Relaxed structures from a DFT study of the aqueous oxidation of the Si-Si bond of Si(SiH3)F2-SiH3 (a cluster model of silicon) by H2O2 with NH3; 3 further explicit waters, its parts already together, multistep oxidation

They can include metastable forms and fragments. Learned potentials proposed many of the starting structures.

The reactants' complex (2 F, 17 H, 1 N, 5 O and 3 Si atoms, singlet), relaxed in B3LYP-D4 in a continuum of water:
28
pbc="F F F"
F 3.2 -0.962 2.703
Si 1.904 -0.471 1.811
F 2.234 1.125 1.698
Si 2.173 -1.509 -0.282
Si 0.045 -0.83 3.208
O -0.09 0.515 0.464
O -1.144 -0.259 -0.129
N -3.245 0.747 1.101
O -0.879 -0.911 -2.778
O 0.92 0.953 -3.614
O 0.557 2.352 -1.309
H 3.377 -2.383 -0.266
H 0.988 -2.346 -0.584
H 2.342 -0.479 -1.336
H 0.476 -1.514 4.456
H -0.951 -1.687 2.521
H -0.578 0.469 3.564
H 0.128 1.21 -0.231
H -1.992 0.134 0.326
H -3.914 1.218 0.488
H -3.764 0.024 1.607
H -2.946 1.435 1.798
H -0.537 -1.818 -2.781
H -0.973 -0.679 -1.822
H 0.309 0.211 -3.371
H 1.808 0.565 -3.588
H 0.71 1.902 -2.182
H -0.157 2.988 -1.471

The products' complex (2 F, 17 H, 1 N, 5 O and 3 Si atoms, singlet), relaxed in B3LYP-D4 in a continuum of water:
28
pbc="F F F"
F -2.628 -1.184 -0.804
Si -1.058 -1.242 0.011
F 0.45 -1.292 0.825
Si -1.201 -3.579 -0.16
Si -1.057 0.289 -2.616
O -0.375 -0.339 -1.243
O -1.699 -0.354 1.298
N 2.238 0.532 2.054
O -0.244 1.814 2.215
O 2.038 0.873 -0.744
O 0.611 3.157 -0.075
H -2.426 -4.087 0.524
H -1.319 -3.991 -1.589
H -0.046 -4.329 0.411
H 0.041 0.985 -3.33
H -1.599 -0.774 -3.494
H -2.118 1.276 -2.304
H 1.16 2.417 -0.423
H 2.39 0.602 1.027
H 2.159 -0.457 2.311
H -0.06 2.345 1.406
H 3.009 0.968 2.568
H -2.633 -0.129 1.177
H -0.802 1.063 1.904
H 2.641 0.773 -1.496
H 1.248 0.315 -0.946
H -0.046 3.331 -0.767
H 1.328 1.017 2.263

An intermediate (2 F, 17 H, 1 N, 5 O and 3 Si atoms, singlet), relaxed in B3LYP-D4 in a continuum of water:
28
pbc="F F F"
F 0.321 -3.897 -1.058
Si 0.334 -2.176 -0.781
F 1.832 -2.076 -1.496
Si -1.485 -1.853 -2.249
Si 0.223 -2.611 1.545
O 0.515 0.443 -1.527
O 0.41 -0.401 -0.338
N 2.123 1.097 1.231
O 1.114 3.644 0.582
O -1.062 2.544 -0.685
O -1.765 0.61 1.081
H -2.293 -0.641 -1.945
H -1.04 -1.744 -3.67
H -2.42 -3.014 -2.199
H -1.113 -3.181 1.881
H 1.236 -3.642 1.912
H 0.438 -1.443 2.443
H -0.087 1.197 -1.303
H 1.521 0.436 0.679
H 3.102 1.001 0.942
H 2.047 0.878 2.23
H 1.796 2.079 1.057
H 0.28 3.372 0.13
H 0.831 4.187 1.333
H -1.539 1.983 -0.025
H -1.739 2.958 -1.241
H -2.555 0.098 0.853
H -1.025 0.153 0.619
